Relaxed structures: Pm-3m CoAl(110) on Pmn21 Te2SO7(110)

9 cells of CoAl(110) on 2 of Te2SO7(110), with [1-13] along [001]; the film is strained by +4.5% and −2.2% in the plane and −0.2% along its normal. The learned potential PET-MAD placed the film on the substrate, for up to three pairs of terminations. DFT then relaxed up to 6 Å on each side of the interface, with the rest of the substrate held and the rest of the film rigid, and the same atoms of each slab alone.

The strained slab of Pm-3m CoAl(110) alone (54 Al and 54 Co atoms), relaxed in r2SCAN+rVV10:
108
Lattice="-9.1958 0 0 -4.5979 -11.2205 0 0 0 23.04" pbc="T T F"
Al -5.994 -10.357 6.469
Al -8.548 -9.11 6.469
Al -11.102 -7.863 6.469
Al -4.461 -6.617 6.469
Al -7.016 -5.37 6.468
Al -9.57 -4.123 6.468
Al -2.929 -2.877 6.468
Al -5.483 -1.63 6.469
Al -8.037 -0.383 6.468
Co -10.592 -10.357 6.646
Co -3.95 -9.111 6.646
Co -6.505 -7.864 6.646
Co -9.059 -6.617 6.646
Co -2.418 -5.37 6.646
Co -4.972 -4.123 6.646
Co -7.526 -2.877 6.646
Co -0.885 -1.63 6.646
Co -3.439 -0.383 6.646
Al -9.315 -10.981 8.536
Al -11.869 -9.735 8.537
Al -5.228 -8.488 8.536
Al -7.782 -7.241 8.537
Al -10.337 -5.995 8.536
Al -3.695 -4.748 8.536
Al -6.25 -3.501 8.536
Al -8.804 -2.255 8.537
Al -2.163 -1.008 8.537
Co -4.717 -10.981 8.56
Co -7.271 -9.735 8.56
Co -9.826 -8.488 8.56
Co -3.184 -7.241 8.56
Co -5.739 -5.995 8.56
Co -8.293 -4.748 8.56
Co -1.652 -3.501 8.56
Co -4.206 -2.254 8.56
Co -6.761 -1.008 8.56
Co -10.592 -10.358 10.53
Al -5.994 -10.358 10.522
Al -8.549 -9.111 10.522
Co -3.951 -9.112 10.53
Al -11.103 -7.865 10.522
Co -6.505 -7.865 10.53
Co -9.059 -6.618 10.53
Al -4.462 -6.618 10.522
Al -7.016 -5.371 10.522
Co -2.418 -5.372 10.53
Al -9.57 -4.125 10.522
Co -4.973 -4.125 10.53
Co -7.527 -2.878 10.53
Al -2.929 -2.878 10.522
Al -5.483 -1.631 10.522
Co -0.885 -1.631 10.53
Al -8.038 -0.385 10.522
Co -3.44 -0.385 10.53
Al -9.315 -10.982 12.513
Co -4.717 -10.982 12.503
Al -11.87 -9.735 12.513
Co -7.271 -9.736 12.503
Co -9.826 -8.489 12.503
Al -5.228 -8.488 12.513
Al -7.783 -7.242 12.513
Co -3.184 -7.242 12.503
Al -10.337 -5.995 12.513
Co -5.739 -5.996 12.503
Co -8.293 -4.749 12.503
Al -3.696 -4.748 12.513
Al -6.25 -3.502 12.513
Co -1.652 -3.502 12.503
Al -8.804 -2.255 12.513
Co -4.206 -2.255 12.503
Co -6.761 -1.009 12.503
Al -2.163 -1.008 12.513
Co -10.592 -10.359 14.456
Al -5.994 -10.359 14.498
Al -8.549 -9.112 14.498
Co -3.95 -9.113 14.456
Al -11.103 -7.865 14.498
Co -6.505 -7.866 14.456
Co -9.059 -6.619 14.456
Al -4.462 -6.619 14.498
Al -7.016 -5.372 14.498
Co -2.418 -5.372 14.456
Al -9.57 -4.125 14.498
Co -4.972 -4.126 14.456
Co -7.526 -2.879 14.456
Al -2.929 -2.878 14.498
Al -5.483 -1.632 14.498
Co -0.885 -1.632 14.456
Al -8.038 -0.385 14.498
Co -3.439 -0.386 14.456
Co -4.717 -10.983 16.381
Co -7.271 -9.736 16.381
Co -9.826 -8.489 16.381
Co -3.184 -7.243 16.381
Co -5.739 -5.996 16.381
Co -8.293 -4.749 16.381
Co -1.652 -3.502 16.381
Co -4.206 -2.256 16.381
Co -6.76 -1.009 16.381
Al -9.314 -10.985 16.535
Al -11.869 -9.738 16.535
Al -5.227 -8.491 16.535
Al -7.782 -7.245 16.535
Al -10.336 -5.998 16.535
Al -3.695 -4.751 16.535
Al -6.249 -3.504 16.535
Al -8.803 -2.258 16.535
Al -2.162 -1.011 16.535
